Relaxed structures: Mo0.5W0.5Se2 on ZrSe2

In the stack, the two sheets are strained by up to about 3% to share a cell.

The stack (Mo8Se58W8Zr13), relaxed in r2SCAN+rVV10:
87
Lattice="13.4607 0 0 -6.7298 11.657 0 0 0 23.9221" pbc="T T F"
Se 7.766 0.299 6.973
Se 4.143 1.196 6.972
Se 0.518 2.093 6.973
Se 10.354 2.99 6.972
Se 6.731 3.886 6.974
Se 3.108 4.782 6.973
Se -0.518 5.68 6.973
Se 9.318 6.576 6.974
Se 5.695 7.471 6.973
Se 2.072 8.368 6.973
Se -1.552 9.266 6.973
Se -5.177 10.162 6.973
Se 4.659 11.058 6.973
Zr 0 0 8.564
Zr 9.836 0.898 8.566
Zr 6.212 1.793 8.567
Zr 2.59 2.69 8.567
Zr -1.035 3.587 8.568
Zr 8.802 4.483 8.568
Zr 5.178 5.381 8.568
Zr 1.553 6.276 8.566
Zr -2.071 7.175 8.566
Zr 7.766 8.07 8.567
Zr 4.142 8.967 8.567
Zr 0.519 9.864 8.565
Zr -3.105 10.76 8.567
Se 11.905 1.498 10.15
Se 2.072 0.594 10.151
Se 8.283 2.394 10.162
Se 4.662 3.286 10.161
Se 1.041 4.185 10.154
Se -2.587 5.087 10.159
Se 7.249 5.978 10.165
Se 3.624 6.873 10.163
Se 0.002 7.772 10.163
Se -3.626 8.665 10.161
Se 6.208 9.562 10.156
Se 2.586 10.464 10.16
Se -1.034 11.356 10.162
Se 1.994 1.147 13.626
Se 5.354 1.144 13.612
Se 8.726 1.139 13.616
Se 12.087 1.137 13.625
Se 10.401 4.049 13.615
Se 0.307 4.056 13.625
Se 3.669 4.058 13.613
Se 7.041 4.057 13.612
Se -1.372 6.97 13.614
Se 1.989 6.969 13.611
Se 5.363 6.972 13.612
Se 8.722 6.968 13.609
Se -3.051 9.889 13.617
Se 0.308 9.882 13.61
Se 3.682 9.884 13.618
Se 7.044 9.884 13.619
Mo 0.306 0.166 15.263
W 3.682 0.175 15.26
Mo 7.034 0.166 15.257
W 10.411 0.172 15.26
Mo -1.38 3.08 15.263
W 1.998 3.09 15.262
Mo 5.351 3.082 15.257
W 8.727 3.085 15.258
Mo -3.061 5.994 15.257
W 0.315 6.003 15.258
Mo 3.669 5.997 15.257
W 7.048 6.002 15.255
Mo -4.74 8.909 15.259
W -1.366 8.916 15.256
Mo 1.987 8.909 15.257
W 5.366 8.915 15.259
Se 1.995 1.143 16.902
Se 5.356 1.141 16.902
Se 8.724 1.142 16.899
Se 12.085 1.14 16.905
Se 0.312 4.058 16.901
Se 3.673 4.055 16.902
Se 7.043 4.057 16.898
Se 10.402 4.054 16.903
Se -1.37 6.971 16.899
Se 1.99 6.969 16.902
Se 5.361 6.97 16.898
Se 8.721 6.968 16.901
Se -3.051 9.885 16.899
Se 0.308 9.883 16.901
Se 3.678 9.885 16.9
Se 7.039 9.882 16.904
